Relaxed structures from a DFT study of an N vacancy near the interface of Si4O5N2 on Si(001)

They can include metastable forms and reference structures, such as a clean host or a free molecule. Learned potentials proposed many of the starting structures, and made any amorphous part.

A periodic cell (H6N21O54Si154, charge -1), relaxed in r2SCAN:
235
Lattice="11.5491 0 0 0 11.5491 0 -0.5436 -0.5228 28.8671" pbc="T T T"
O 10.933 7.218 0.194
O 0.313 11.4 0.216
Si 4.72 7.614 0.502
Si 10.233 11.441 0.511
Si 9.281 3.824 0.609
Si 2.235 3.567 0.676
O 5.324 6.108 0.653
Si 1.856 11.471 0.826
Si 5.248 3.177 0.873
Si 9.499 7.426 1.046
Si 2.401 7.571 0.967
O 5.714 8.43 1.513
Si 5.466 1.087 1.887
Si 9.524 1.772 1.856
Si 5.551 5.212 2.036
Si 1.868 5.539 2.017
Si 9.6 9.565 1.982
Si 1.871 1.797 2.191
Si 1.968 9.521 2.167
Si 9.419 5.493 2.261
Si 5.713 9.882 2.347
Si 7.506 1.635 3.223
Si 11.386 1.837 3.38
Si 11.471 5.552 3.414
Si -0.057 9.478 3.406
Si 3.792 1.617 3.5
Si 3.718 5.521 3.491
Si 7.438 5.557 3.458
Si 7.713 9.554 3.479
Si 3.785 9.521 3.64
Si 7.531 3.566 4.713
Si 11.419 11.427 4.75
Si 3.773 3.591 4.825
Si 11.436 3.68 4.831
Si 3.74 7.49 4.823
Si 7.585 7.54 4.756
Si 11.445 7.521 4.754
Si 7.635 11.443 4.828
Si 3.691 11.387 4.989
Si 9.462 3.67 6.131
Si 9.507 7.511 6.131
Si 1.822 3.638 6.181
Si 5.68 3.632 6.188
Si 1.796 7.51 6.161
Si 5.675 7.536 6.165
Si 1.727 11.406 6.216
Si 5.689 11.392 6.2
Si 9.536 11.422 6.18
Si 1.798 5.59 7.538
Si 5.675 5.598 7.521
Si 9.493 5.6 7.519
Si 1.751 9.453 7.513
Si 5.648 9.459 7.54
Si 9.496 9.46 7.501
Si 5.656 1.736 7.576
Si 1.773 1.752 7.582
Si 9.509 1.774 7.555
Si 3.715 1.736 8.911
Si 7.575 1.741 8.918
Si -0.134 1.763 8.943
Si -0.136 5.597 8.91
Si 3.734 5.614 8.899
Si 7.577 5.617 8.908
Si -0.146 9.469 8.894
Si 3.681 9.48 8.862
Si 7.575 9.474 8.89
Si 7.552 3.672 10.249
Si 3.686 7.58 10.243
Si -0.139 -0.174 10.302
Si 3.684 -0.181 10.278
Si 7.554 -0.172 10.303
Si -0.136 3.675 10.289
Si 3.71 3.663 10.252
Si -0.134 7.564 10.254
Si 7.561 7.565 10.258
Si 9.463 3.636 11.601
Si 1.799 3.65 11.638
Si 5.627 3.679 11.615
Si 9.492 7.596 11.608
Si 5.611 7.651 11.595
Si 1.788 -0.176 11.688
Si 5.592 -0.166 11.652
Si 9.482 -0.161 11.67
Si 1.774 7.554 11.651
Si 9.496 5.609 12.829
Si 5.555 5.69 12.841
Si 5.58 1.755 13.012
Si 9.456 1.756 13.047
Si 1.771 5.585 12.962
Si 1.763 1.751 13.064
Si 1.816 9.458 13.082
Si 5.633 9.519 13.102
Si 9.467 9.488 13.063
Si 7.533 5.773 14.037
Si -0.207 5.45 14.246
Si 3.709 5.675 14.307
Si -0.178 1.716 14.441
Si 7.493 1.726 14.383
Si 3.689 1.814 14.441
Si -0.146 9.426 14.406
Si 3.728 9.463 14.524
Si 7.571 9.624 14.509
Si 7.333 3.862 15.289
Si -0.134 7.371 15.54
Si 7.534 7.549 15.588
Si -0.192 -0.224 15.822
Si 3.737 -0.099 15.825
Si -0.273 3.627 15.83
Si 3.612 3.814 15.753
Si 3.736 7.48 15.871
Si 7.62 -0.013 16.064
Si 9.059 3.87 16.764
Si 5.623 4.459 16.8
Si 9.477 7.089 16.795
Si 1.682 6.897 16.932
Si 1.743 0.18 17.035
Si 5.779 6.813 16.951
H 1.74 1.68 17.053
Si 1.687 4.391 17.053
Si 5.575 -0.036 17.324
N 9.259 5.436 17.442
Si 9.669 -0.028 17.498
O 8.296 2.767 17.795
O 1.368 7.856 18.241
O 5.35 10.125 18.238
N 5.64 1.357 18.438
O 6.035 3.97 18.351
N 9.734 7.647 18.438
O 1.92 3.739 18.548
O 6.269 7.007 18.513
O 9.462 10.245 18.482
O 10.209 1.118 18.578
Si 6.891 2.614 18.618
Si 9.648 6.023 18.981
Si 1.816 -0.038 19.375
Si 9.36 8.952 19.447
O 11.078 5.461 19.495
N 3.536 -0.083 19.622
O 3.396 8.686 19.592
Si 4.407 9.961 19.577
Si 1.786 8.388 19.704
Si 4.512 1.347 19.787
Si 7.094 7.105 19.909
N 1.008 1.504 19.967
Si 1.868 3.065 20.023
N 7.768 8.704 20.043
Si 10.834 1.327 20.082
O 7.38 2.349 20.128
N 1.161 10.004 20.076
N 8.432 5.964 20.163
N 3.439 2.558 20.531
O 1.321 7.119 20.695
O 7.519 -0.257 20.839
Si 0.394 5.727 20.848
O 10.348 9.036 20.786
O 5.385 9.739 20.845
O 10.108 2.507 20.937
H 6.083 6.891 20.946
O 10.6 0.003 20.976
O 1.269 4.31 20.982
Si 6.99 9.784 21.106
Si -0.116 10.19 21.222
Si 7.002 1.23 21.262
N 5.321 1.22 21.356
Si 8.954 5.705 21.778
Si 3.807 1.679 22.042
H 2.877 0.546 22.066
N 10.694 5.934 22.055
O 8.591 4.199 22.249
Si 9.208 2.71 22.3
O 7.941 1.702 22.489
O 8.019 6.751 22.601
O 7.3 9.325 22.64
O 0.53 10.311 22.717
Si 7.182 7.89 23.393
O 5.581 7.564 23.461
O 3.751 2.207 23.579
O 10.12 2.486 23.607
H 0.94 4.502 23.77
Si 10.917 6.196 23.75
O 10.833 7.775 24.157
Si 0.976 10.89 24.202
N 0.777 5.365 24.275
O 2.464 -0.01 24.375
H 7.06 4.406 24.374
O 3.197 8.194 24.428
O 9.572 5.608 24.461
O -0.029 0.535 24.591
Si 3.523 1.146 24.836
Si 4.651 7.558 24.788
Si 10.418 1.649 24.96
N 7.762 7.815 25
O 4.956 0.448 25.128
N 7.062 5.012 25.181
N 0.863 9.541 25.253
O 4.532 6.038 25.39
Si 8.33 6.148 25.359
Si 10.877 8.789 25.445
O 9.715 9.913 25.526
O 9.123 0.904 25.579
Si 2.137 8.475 25.644
Si 1.272 5.462 25.928
O 10.98 2.714 26.023
O 3.051 1.968 26.143
O 1.663 7.003 26.09
N 5.281 8.509 26.077
N 7.117 10.579 26.086
Si 5.694 5.187 26.187
Si 6.946 8.858 26.166
Si 8.773 11.031 26.282
O 2.437 4.447 26.401
Si 5.769 0.127 26.528
N 5.074 3.736 26.831
O 10.861 7.923 26.803
Si 3.401 3.304 27.049
N -0.055 5.204 26.995
N 8.847 6.177 26.973
O 2.887 9.019 26.955
O 6.575 1.461 27.072
Si -0.411 3.568 27.384
O 6.276 6.103 27.417
Si 10.447 6.485 27.454
Si 4.337 8.539 27.536
O 7.449 8.412 27.651
O 9.082 -0.487 27.872
Si 6.093 2.784 27.916
Si 7.627 6.811 28.007
O 0.761 2.846 28.213
O 9.883 3.509 28.357
Si 4.203 -0.262 28.511
O 7.419 3.507 28.516
H 1.29 7.155 28.478
O 2.519 -0.381 28.58
O 4.77 9.733 28.564
N 3.234 2.988 28.758

A periodic cell (H6N21O54Si154, charge -1), relaxed in r2SCAN:
235
Lattice="11.5491 0 0 0 11.5491 0 -0.5436 -0.5228 28.8671" pbc="T T T"
O 10.916 7.326 0.191
O 0.309 11.342 0.362
O 3.165 11.333 0.359
Si 9.293 3.782 0.529
Si 10.216 11.403 0.525
Si 2.222 3.571 0.644
O 5.139 6.131 0.551
Si 4.645 7.688 0.563
Si 4.836 11.205 0.663
Si 5.229 3.27 0.833
Si 9.454 7.452 1.01
Si 2.322 7.674 0.978
Si 1.754 11.368 1.187
Si 9.514 1.777 1.841
O 5.528 8.152 1.853
Si 5.454 5.298 1.966
Si 1.806 5.582 1.968
Si 9.476 9.572 1.994
Si 5.408 1.431 2.166
Si 9.327 5.491 2.186
Si 1.801 1.865 2.256
Si 1.781 9.427 2.427
Si 5.435 9.726 2.401
Si 7.511 1.729 3.277
Si 11.314 1.871 3.425
Si 7.352 5.623 3.397
Si 11.381 5.564 3.372
Si 7.547 9.656 3.438
Si 3.637 5.574 3.478
Si 11.285 9.449 3.528
Si 3.655 1.754 3.668
Si 3.62 9.534 3.831
Si 7.452 3.667 4.725
Si 7.463 7.607 4.718
Si 7.553 -0.049 4.843
Si 11.34 3.731 4.849
Si 11.305 7.482 4.806
Si 11.332 11.452 4.791
Si 3.65 3.719 4.923
Si 3.643 7.477 4.915
Si 3.6 -0.087 5.077
Si 9.369 7.527 6.147
Si 5.623 -0.11 6.236
Si 9.451 -0.093 6.207
Si 1.7 3.709 6.243
Si 5.603 3.691 6.215
Si 9.375 3.725 6.156
Si 1.677 7.513 6.204
Si 5.603 7.551 6.198
Si 1.628 -0.105 6.274
Si 1.673 9.472 7.538
Si 9.418 9.483 7.514
Si 1.688 1.799 7.617
Si 5.594 1.785 7.598
Si 9.429 1.815 7.572
Si 1.691 5.629 7.609
Si 5.615 5.63 7.569
Si 9.383 5.634 7.558
Si 5.587 9.486 7.555
Si 3.648 1.767 8.925
Si 7.509 1.775 8.945
Si 3.662 5.639 8.926
Si 3.618 9.5 8.872
Si 7.51 9.496 8.911
Si 11.328 9.489 8.913
Si 11.334 1.797 8.969
Si 7.5 5.635 8.965
Si 11.311 5.635 8.954
Si 3.635 -0.16 10.282
Si 11.351 -0.151 10.315
Si 7.501 -0.149 10.318
Si 3.658 3.685 10.272
Si 7.497 3.688 10.291
Si 11.345 3.703 10.318
Si 3.635 7.605 10.26
Si 7.507 7.592 10.287
Si 11.348 7.596 10.287
Si 9.41 3.65 11.636
Si 5.573 3.693 11.64
Si 9.436 7.616 11.638
Si 5.559 7.67 11.614
Si 1.744 -0.163 11.689
Si 5.543 -0.151 11.664
Si 9.432 -0.147 11.685
Si 1.749 3.667 11.65
Si 1.726 7.569 11.663
Si 9.459 5.625 12.852
Si 5.52 5.707 12.856
Si 5.545 1.764 13.025
Si 1.742 5.598 12.974
Si 1.731 1.76 13.067
Si 9.424 1.763 13.066
Si 1.789 9.471 13.086
Si 5.599 9.532 13.115
Si 9.43 9.503 13.079
Si 7.496 5.784 14.054
Si -0.231 5.452 14.252
Si 3.683 5.683 14.323
Si -0.198 1.71 14.446
Si 7.465 1.73 14.392
Si 3.659 1.816 14.448
Si -0.168 9.43 14.401
Si 3.701 9.464 14.535
Si 7.542 9.628 14.521
Si 7.318 3.867 15.297
Si -0.136 7.377 15.531
Si 7.518 7.555 15.606
Si -0.192 -0.234 15.82
Si 3.729 -0.099 15.826
Si -0.274 3.622 15.827
Si 3.606 3.814 15.757
Si 3.73 7.481 15.892
Si 7.62 -0.015 16.059
Si 9.068 3.869 16.748
Si 5.619 4.444 16.82
Si 9.483 7.093 16.786
Si 1.672 6.896 16.934
Si 1.741 0.165 17.039
Si 5.78 6.798 16.974
H 1.723 1.664 17.058
Si 1.685 4.386 17.053
Si 5.587 -0.048 17.307
N 9.299 5.434 17.417
Si 9.678 -0.043 17.491
O 8.315 2.762 17.778
O 1.355 7.857 18.239
O 5.379 10.103 18.209
N 5.666 1.338 18.42
O 6.051 3.945 18.363
N 9.78 7.638 18.424
O 10.244 1.114 18.543
O 1.945 3.711 18.533
O 6.304 6.959 18.527
O 9.465 10.235 18.48
Si 6.918 2.59 18.61
Si 9.723 6.007 18.953
Si 1.852 -0.061 19.376
Si 9.39 8.934 19.441
O 11.158 5.451 19.463
O 3.422 8.665 19.544
Si 4.439 9.934 19.549
N 3.574 -0.108 19.604
Si 1.815 8.376 19.696
Si 4.552 1.319 19.776
Si 7.161 7.039 19.909
Si 10.875 1.314 20.046
N 1.052 1.481 19.955
Si 1.921 3.037 20.009
N 7.806 8.651 20.035
O 7.433 2.289 20.104
N 8.518 5.906 20.134
N 1.202 9.988 20.088
N 3.492 2.536 20.515
O 1.388 7.096 20.683
O 7.551 -0.32 20.845
Si 0.472 5.699 20.825
O 10.384 9.02 20.776
O 5.411 9.692 20.816
O 10.611 -0.015 20.918
O 10.161 2.494 20.903
O 1.348 4.29 20.967
H 6.164 6.8 20.952
Si 7.012 9.721 21.097
Si 7.053 1.178 21.249
Si -0.095 10.19 21.213
N 5.37 1.187 21.337
Si 9.062 5.633 21.744
H 2.917 0.545 22.047
Si 3.865 1.66 22.033
N 10.797 5.87 22.049
O 8.666 4.147 22.238
Si 9.277 2.658 22.281
O 8.006 1.653 22.465
O 8.135 6.681 22.541
O 7.3 9.23 22.621
O 0.523 10.376 22.708
Si 7.246 7.766 23.329
O 5.675 7.333 23.388
O 3.844 2.182 23.57
O 10.206 2.416 23.567
Si 11.023 6.177 23.745
H 1.394 4.826 23.787
O 10.855 7.761 24.093
Si 1.041 10.9 24.192
O 2.539 -0.023 24.309
H 7.132 4.353 24.352
N 0.932 5.52 24.36
O 3.289 8.056 24.39
O 9.712 5.521 24.462
O 0.098 0.569 24.681
Si 4.765 7.455 24.738
Si 3.598 1.109 24.82
N 7.913 7.704 24.9
Si 10.52 1.681 24.973
O 5.014 0.387 25.103
N 7.181 4.909 25.194
N 0.971 9.491 25.159
Si 8.446 6.057 25.329
O 4.655 5.955 25.399
Si 10.994 8.764 25.371
O 9.895 9.938 25.46
O 9.246 0.936 25.637
Si 2.323 8.553 25.62
N 5.46 8.568 25.807
N 7.35 10.516 25.872
O 10.998 2.838 25.983
Si 1.425 5.605 26.023
Si 7.122 8.798 25.98
O 3.082 1.94 26.109
Si 5.797 5.086 26.195
Si 8.934 11.008 26.233
O 1.917 7.125 26.313
Si 5.869 -0.246 26.373
O 2.522 4.474 26.409
O 3.101 9.53 26.637
O 10.945 7.923 26.744
N 5.147 3.604 26.789
Si 3.442 3.273 27.011
N 0.064 5.288 27.048
N 8.924 6.157 26.954
Si 4.647 9.409 27.171
O 6.285 1.07 27.281
Si -0.361 3.646 27.366
O 6.356 5.989 27.438
Si 10.502 6.532 27.459
O 7.523 8.395 27.516
O 9.165 10.995 27.846
Si 6.072 2.573 27.89
Si 7.662 6.811 27.937
O 0.758 2.827 28.181
O 4.545 8.059 28.17
O 7.509 3.184 28.328
O 9.946 3.64 28.377
H 1.152 7.431 28.547
N 3.221 2.983 28.726

A periodic cell (H6N21O54Si154, net moment 1 μB), relaxed in r2SCAN:
235
Lattice="11.5491 0 0 0 11.5491 0 -0.5436 -0.5228 28.8671" pbc="T T T"
O 10.934 7.211 0.183
O 0.373 11.413 0.202
Si 4.686 7.568 0.477
Si 10.29 11.448 0.494
Si 9.288 3.841 0.587
O 5.276 6.057 0.629
Si 2.212 3.58 0.675
Si 5.219 3.193 0.838
Si 1.899 11.487 0.859
Si 9.505 7.426 1.034
Si 2.376 7.566 0.953
O 5.689 8.343 1.526
Si 9.561 1.782 1.824
Si 5.494 1.149 1.95
Si 5.523 5.2 2.035
Si 1.851 5.544 2.018
Si 9.632 9.57 1.954
Si 1.864 1.818 2.201
Si 1.963 9.515 2.16
Si 9.432 5.497 2.252
Si 5.699 9.739 2.405
Si 7.556 1.633 3.2
Si 11.386 1.844 3.39
Si 7.436 5.55 3.425
Si 11.467 5.554 3.424
Si -0.054 9.478 3.409
Si 3.77 1.635 3.524
Si 3.7 5.522 3.492
Si 7.754 9.558 3.459
Si 3.744 9.515 3.661
Si 7.517 3.571 4.7
Si 7.575 7.535 4.737
Si 11.42 11.428 4.747
Si 3.762 3.605 4.844
Si 11.43 3.684 4.839
Si 3.737 7.481 4.839
Si 11.443 7.523 4.756
Si 7.629 11.441 4.814
Si 3.691 11.393 4.995
Si 9.452 3.662 6.126
Si 9.499 7.511 6.12
Si 1.81 3.639 6.194
Si 5.676 3.632 6.19
Si 1.788 7.51 6.169
Si 5.677 7.537 6.165
Si 1.722 11.408 6.218
Si 5.691 11.391 6.199
Si 9.533 11.42 6.171
Si 1.793 5.591 7.545
Si 5.675 5.599 7.524
Si 9.476 5.597 7.511
Si 1.749 9.455 7.515
Si 5.648 9.458 7.54
Si 9.485 9.459 7.494
Si 5.657 1.735 7.575
Si 1.77 1.751 7.587
Si 9.502 1.769 7.552
Si 3.714 1.733 8.912
Si 7.573 1.74 8.92
Si -0.14 1.759 8.941
Si -0.148 5.596 8.904
Si 3.731 5.613 8.901
Si 7.572 5.618 8.912
Si -0.154 9.468 8.888
Si 3.679 9.48 8.862
Si 7.572 9.474 8.892
Si 7.55 3.67 10.249
Si -0.144 7.563 10.25
Si 3.684 7.58 10.243
Si -0.146 -0.177 10.3
Si 3.683 -0.183 10.279
Si 7.551 -0.173 10.305
Si -0.141 3.673 10.284
Si 3.71 3.662 10.251
Si 7.557 7.566 10.26
Si 1.796 3.648 11.633
Si 9.46 3.635 11.601
Si 5.625 3.678 11.615
Si 1.767 7.551 11.646
Si 9.488 7.596 11.61
Si 5.607 7.65 11.597
Si 1.784 -0.179 11.685
Si 5.59 -0.167 11.653
Si 9.479 -0.163 11.671
Si 9.494 5.608 12.829
Si 5.553 5.688 12.84
Si 5.578 1.754 13.011
Si 9.454 1.755 13.047
Si 1.767 5.582 12.959
Si 1.759 1.749 13.061
Si 1.811 9.455 13.079
Si 5.63 9.518 13.103
Si 9.463 9.488 13.065
Si 7.53 5.772 14.037
Si -0.208 5.446 14.246
Si 3.705 5.673 14.304
Si -0.179 1.714 14.44
Si 7.491 1.725 14.381
Si 3.685 1.813 14.438
Si -0.148 9.424 14.406
Si 3.723 9.461 14.522
Si 7.568 9.624 14.511
Si 7.331 3.861 15.286
Si -0.135 7.367 15.538
Si 7.532 7.548 15.587
Si 3.609 3.812 15.75
Si -0.192 -0.226 15.82
Si 3.734 -0.1 15.822
Si -0.273 3.624 15.833
Si 3.733 7.478 15.868
Si 7.618 -0.013 16.064
Si 9.056 3.866 16.764
Si 5.62 4.458 16.797
Si 9.475 7.085 16.793
Si 5.776 6.812 16.948
Si 1.681 6.893 16.931
Si 1.742 0.181 17.033
H 1.737 1.681 17.046
Si 1.688 4.388 17.057
Si 5.572 -0.036 17.324
N 9.255 5.433 17.44
Si 9.669 -0.03 17.497
O 8.293 2.762 17.791
O 1.368 7.856 18.237
O 5.346 10.124 18.235
O 6.033 3.969 18.346
N 5.637 1.356 18.439
N 9.734 7.643 18.434
O 6.262 7.007 18.511
O 9.462 10.241 18.477
O 10.21 1.114 18.578
Si 6.887 2.614 18.616
O 1.93 3.736 18.552
Si 9.645 6.02 18.979
Si 1.816 -0.038 19.374
Si 9.36 8.95 19.442
O 11.075 5.455 19.492
N 3.534 -0.084 19.625
O 3.396 8.684 19.592
Si 4.405 9.96 19.575
Si 1.785 8.387 19.701
Si 4.511 1.344 19.79
Si 7.09 7.106 19.904
N 1.01 1.503 19.966
Si 1.872 3.063 20.028
N 7.768 8.702 20.039
Si 10.835 1.326 20.081
O 7.375 2.354 20.128
N 1.16 10.003 20.071
N 8.428 5.965 20.16
N 3.441 2.555 20.546
O 1.318 7.118 20.69
O 7.525 -0.256 20.83
Si 0.394 5.726 20.842
O 10.346 9.035 20.783
O 5.387 9.739 20.842
O 10.105 2.508 20.93
H 6.083 6.893 20.946
O 10.606 0.005 20.983
O 1.268 4.31 20.985
Si 6.992 9.786 21.096
Si -0.116 10.186 21.217
Si 7.005 1.228 21.257
N 5.324 1.208 21.357
Si 8.951 5.705 21.773
N 10.691 5.934 22.05
H 2.87 0.547 22.08
Si 3.817 1.667 22.051
O 8.587 4.202 22.25
Si 9.206 2.712 22.29
O 7.942 1.701 22.486
O 8.02 6.749 22.609
O 7.302 9.332 22.636
O 0.537 10.293 22.714
Si 7.184 7.899 23.385
O 5.58 7.576 23.462
O 3.8 2.168 23.604
O 10.12 2.492 23.597
H 0.99 4.55 23.746
Si 10.917 6.204 23.739
O 10.829 7.784 24.146
Si 0.978 10.881 24.192
N 0.785 5.391 24.271
O 2.467 -0.025 24.385
H 7.042 4.432 24.358
O 3.196 8.214 24.445
O 9.58 5.615 24.467
O -0.028 0.529 24.57
Si 4.65 7.572 24.784
Si 3.523 1.124 24.858
Si 10.43 1.65 24.939
N 7.761 7.827 24.999
O 4.929 0.399 25.226
N 7.056 5.022 25.177
Si 8.329 6.156 25.349
N 0.861 9.545 25.263
O 4.524 6.053 25.392
Si 10.876 8.79 25.434
O 9.713 9.914 25.514
O 9.136 0.912 25.578
Si 2.138 8.489 25.662
Si 1.272 5.477 25.922
O 11.018 2.708 25.999
O 1.68 7.012 26.119
N 5.286 8.517 26.08
N 7.131 10.591 26.125
O 3.042 1.965 26.151
Si 5.688 5.201 26.179
Si 6.953 8.863 26.17
Si 8.798 11.039 26.279
O 2.428 4.451 26.397
Si 5.821 0.151 26.577
N 5.063 3.749 26.826
O 10.853 7.923 26.794
Si 3.389 3.308 27.036
N -0.06 5.208 26.983
N 8.838 6.176 26.967
O 2.894 9.043 26.976
O 6.609 1.5 27.081
Si -0.422 3.57 27.355
O 6.265 6.106 27.424
Si 10.441 6.485 27.44
Si 4.341 8.524 27.532
O 7.451 8.412 27.656
O 9.13 -0.482 27.864
Si 6.091 2.819 27.91
Si 7.624 6.81 28.002
O 0.718 2.853 28.235
O 9.831 3.501 28.277
H 1.261 7.167 28.469
Si 4.307 -0.302 28.59
O 7.382 3.549 28.566
O 4.821 9.688 28.581
O 2.639 -0.339 28.689
N 3.208 2.987 28.748

A periodic cell (H6N21O54Si154, net moment 1 μB), relaxed in r2SCAN:
235
Lattice="11.5491 0 0 0 11.5491 0 -0.5436 -0.5228 28.8671" pbc="T T T"
O 10.906 7.294 0.16
O 0.353 11.361 0.321
O 3.267 11.339 0.372
Si 9.287 3.772 0.528
O 5.14 6.158 0.534
Si 10.254 11.4 0.505
Si 2.21 3.583 0.634
Si 4.618 7.7 0.573
Si 5.217 3.327 0.828
Si 4.861 11.308 0.894
Si 9.451 7.431 0.987
Si 2.299 7.675 0.956
Si 1.793 11.383 1.157
Si 9.533 1.769 1.828
O 5.514 8.144 1.863
Si 5.456 5.336 1.965
Si 1.797 5.587 1.959
Si 9.516 9.561 1.962
Si 1.808 1.874 2.241
Si 9.328 5.485 2.182
Si 5.419 1.566 2.257
Si 1.794 9.441 2.396
Si 5.5 9.686 2.446
Si 7.558 1.746 3.3
Si 11.324 1.87 3.419
Si 7.36 5.633 3.396
Si 11.381 5.567 3.368
Si 7.617 9.659 3.443
Si 3.633 5.598 3.466
Si 11.306 9.455 3.517
Si 3.621 1.794 3.705
Si 3.62 9.57 3.817
Si 7.467 3.686 4.737
Si 7.482 7.61 4.724
Si 7.568 -0.044 4.848
Si 11.351 3.734 4.841
Si 11.32 7.488 4.797
Si 11.34 11.455 4.786
Si 3.649 3.762 4.939
Si 3.656 7.503 4.901
Si 3.607 -0.067 5.083
Si 9.389 7.536 6.147
Si 5.634 -0.105 6.236
Si 9.465 -0.088 6.21
Si 1.699 3.724 6.25
Si 5.611 3.7 6.217
Si 9.391 3.733 6.158
Si 1.689 7.528 6.196
Si 5.613 7.563 6.192
Si 1.631 -0.1 6.273
Si 1.678 9.479 7.538
Si 9.427 9.489 7.514
Si 1.694 1.807 7.614
Si 5.601 1.791 7.595
Si 9.437 1.821 7.57
Si 1.7 5.645 7.608
Si 5.624 5.641 7.566
Si 9.398 5.642 7.557
Si 5.593 9.492 7.555
Si 3.654 1.769 8.92
Si 7.516 1.779 8.941
Si 3.67 5.644 8.923
Si 3.623 9.502 8.87
Si 7.517 9.499 8.909
Si 11.334 9.493 8.913
Si 11.341 1.802 8.966
Si 7.51 5.642 8.959
Si 11.321 5.645 8.954
Si 3.638 -0.158 10.278
Si -0.194 -0.147 10.312
Si 7.505 -0.146 10.314
Si 3.663 3.687 10.265
Si 7.502 3.693 10.283
Si 11.352 3.708 10.312
Si 3.639 7.607 10.258
Si 7.512 7.595 10.284
Si 11.352 7.601 10.289
Si 1.754 3.666 11.644
Si 5.577 3.693 11.633
Si 9.414 3.651 11.628
Si 9.439 7.617 11.636
Si 5.564 7.669 11.611
Si 1.747 -0.163 11.685
Si 5.546 -0.152 11.657
Si 9.435 -0.146 11.68
Si 1.73 7.568 11.66
Si 9.461 5.623 12.847
Si 5.52 5.704 12.849
Si 5.546 1.763 13.017
Si 1.743 5.595 12.968
Si 1.733 1.759 13.061
Si 9.426 1.764 13.059
Si 1.791 9.471 13.08
Si 5.599 9.531 13.109
Si 9.431 9.504 13.075
Si 7.497 5.779 14.046
Si -0.229 5.444 14.246
Si 3.683 5.678 14.315
Si -0.197 1.706 14.439
Si 7.464 1.726 14.382
Si 3.661 1.812 14.44
Si -0.166 9.425 14.394
Si 3.701 9.461 14.528
Si 7.54 9.627 14.513
Si 7.314 3.86 15.286
Si -0.137 7.37 15.521
Si 7.514 7.552 15.594
Si 3.604 3.808 15.748
Si -0.195 -0.24 15.81
Si 3.726 -0.103 15.818
Si -0.274 3.613 15.824
Si 3.724 7.476 15.881
Si 7.615 -0.017 16.052
Si 9.063 3.857 16.737
Si 5.616 4.437 16.81
Si 9.478 7.086 16.768
Si 1.669 6.884 16.926
Si 1.738 0.161 17.028
H 1.72 1.66 17.049
Si 5.772 6.791 16.956
Si 1.688 4.374 17.052
Si 5.58 -0.054 17.302
N 9.293 5.427 17.396
Si 9.671 -0.05 17.478
O 8.308 2.756 17.772
O 1.347 7.844 18.23
O 5.371 10.096 18.201
N 5.656 1.331 18.418
O 6.045 3.938 18.354
N 9.772 7.627 18.409
O 10.239 1.107 18.529
O 1.959 3.698 18.531
O 6.289 6.952 18.511
O 9.453 10.226 18.466
Si 6.91 2.583 18.603
Si 9.716 5.996 18.931
Si 1.845 -0.072 19.364
O 11.151 5.435 19.442
Si 9.379 8.922 19.422
O 3.412 8.653 19.536
Si 4.429 9.922 19.539
N 3.565 -0.119 19.601
Si 1.806 8.363 19.685
Si 4.544 1.306 19.775
N 1.046 1.47 19.947
Si 7.15 7.024 19.887
Si 10.869 1.305 20.031
Si 1.92 3.023 20.008
N 7.797 8.634 20.021
O 7.423 2.277 20.099
N 8.506 5.887 20.109
N 1.191 9.977 20.073
N 3.486 2.517 20.532
O 1.373 7.085 20.675
O 7.548 -0.339 20.833
Si 0.462 5.684 20.803
O 10.369 9.007 20.76
O 5.401 9.676 20.807
O 10.6 -0.024 20.902
O 10.156 2.482 20.894
H 6.159 6.78 20.934
O 1.34 4.279 20.959
Si 7.003 9.704 21.079
Si 7.048 1.158 21.236
Si -0.111 10.177 21.187
N 5.365 1.159 21.335
Si 9.047 5.606 21.713
Si 3.866 1.623 22.04
N 10.779 5.844 22.023
H 2.906 0.517 22.057
O 8.648 4.126 22.225
Si 9.265 2.639 22.265
O 7.999 1.629 22.456
O 8.13 6.652 22.529
O 7.284 9.209 22.609
O 0.5 10.357 22.689
O 5.659 7.297 23.342
Si 7.233 7.739 23.295
O 3.877 2.108 23.598
O 10.187 2.398 23.561
H 1.425 4.874 23.717
Si 10.994 6.145 23.714
O 10.808 7.731 24.059
Si 1 10.871 24.172
O 2.498 -0.058 24.318
H 7.114 4.317 24.323
N 0.903 5.485 24.331
O 3.254 8.011 24.341
O 9.698 5.487 24.454
O 0.051 0.525 24.682
Si 4.731 7.404 24.67
Si 3.563 1.057 24.843
N 7.881 7.671 24.88
Si 10.478 1.646 24.958
N 0.922 9.451 25.128
O 4.939 0.284 25.211
N 7.158 4.875 25.166
Si 8.424 6.022 25.304
Si 10.942 8.728 25.337
O 4.632 5.92 25.362
O 9.832 9.895 25.444
O 9.192 0.9 25.608
Si 2.264 8.495 25.559
N 5.431 8.521 25.753
N 7.297 10.484 25.929
O 10.956 2.783 25.993
Si 1.395 5.56 25.989
Si 7.102 8.757 25.965
O 3.048 1.909 26.121
Si 5.776 5.053 26.161
Si 8.902 10.981 26.229
O 1.894 7.08 26.283
O 2.507 4.447 26.384
Si 5.84 -0.274 26.463
O 3.054 9.455 26.593
O 10.914 7.884 26.71
N 5.132 3.573 26.771
N 8.895 6.117 26.934
Si 3.422 3.251 26.997
N 0.04 5.251 27.017
Si 4.597 9.291 27.057
O 6.243 1.04 27.356
Si -0.38 3.613 27.354
O 6.318 5.97 27.405
Si 10.476 6.493 27.427
O 7.482 8.35 27.501
O 9.178 10.98 27.835
Si 6.058 2.579 27.899
Si 7.638 6.767 27.919
O 0.753 2.812 28.172
O 4.548 8.161 28.245
O 7.507 3.17 28.318
O 9.944 3.631 28.384
H 1.147 7.441 28.517
N 3.211 2.995 28.72
